Computed properties of TiMoAl (P63/mmc)

TiMoAl was modelled from TiNbAl (P63/mmc; itself a constructed crystal) by replacing Nb by Mo.

We optimised the atoms and lattice with plane-wave r2SCAN in our DFT code, keeping the symmetry. For comparison we relaxed it with the hybrid HSE06 (our DFT code).

Computing times, on virtual CPUs of a shared AMD EPYC server
Method | k-points | One run
r2SCAN (our DFT code) | 10×10×7 | 27 s on 1 CPU
SCAN+rVV10 (VASP) | 10×10×7 | not given
MS2 (GPAW) | 10×10×7 | not given
HISS (our DFT code) | 8×8×6 | 26 s on 4 CPUs
HSE06 (our DFT code) | 8×8×6 | 31 s on 4 CPUs
One run is the wall time to compute the 6-atom cell from scratch, at fixed geometry with those k-points, plus any analysis of its bands, orbitals and charges, which differs between methods.

The plasma energy is the unscreened one, from the bands' slopes on the Fermi surface, which was sampled on a fine grid of its own, and not on the k-mesh. It is not the plasmon's energy, which is shifted by transitions between bands. Among metals that have been measured, Drude fits to optical data mostly come within 10% of such values for simple and noble metals. They are up to about 40% lower for transition metals and their compounds, and lower still for strongly correlated ones. The mean over directions is a root mean square. The product ρλ of resistivity and mean free path follows from the Fermi surface alone, which was sampled on a fine grid of its own, and not on the k-mesh. It assumes one mean free path λ for all electrons, and gives neither ρ nor λ by itself. The smaller it is, the less resistivity a thin film's or wire's surfaces add. As a guide to real films it is rough: among metals that have been measured, fits to resistivity against thickness match it for some, and are larger for most, at times tenfold. The mean over directions is a harmonic one. HSE06 tends to make a metal's bands too wide and its moments too large, so a GGA is often nearer to measurement.

data_TiMoAl
_symmetry_space_group_name_H-M 'P63/mmc'
_symmetry_Int_Tables_number 194
_cell_length_a 4.493
_cell_length_b 4.493
_cell_length_c 5.34
_cell_angle_alpha 90
_cell_angle_beta 90
_cell_angle_gamma 120
loop_
_atom_site_label
_atom_site_fract_x
_atom_site_fract_y
_atom_site_fract_z
Al1 0.6667 0.3333 0.25
Ti1 0.3333 0.6667 0.25
Mo1 0 0 0

Formation energy (eV/atom): r2SCAN gives −0.308, HSE06 gives −0.309
Volume per atom (Å³): r2SCAN gives 15.56, HSE06 gives 15.39
Drude plasma energy (mean over directions), in eV: r2SCAN gives 4.18
Resistivity times mean free path, ρλ (mean over directions), in 10⁻¹⁶ Ω m²: r2SCAN gives 13.3

It has no band gap in r2SCAN, and the states at the Fermi level are mainly Ti d and Mo d. It has none in HISS or HSE06 either.

At 0 K, PBEsol in our DFT code finds it unstable, with imaginary vibration at the zone centre (down to 32i cm⁻¹).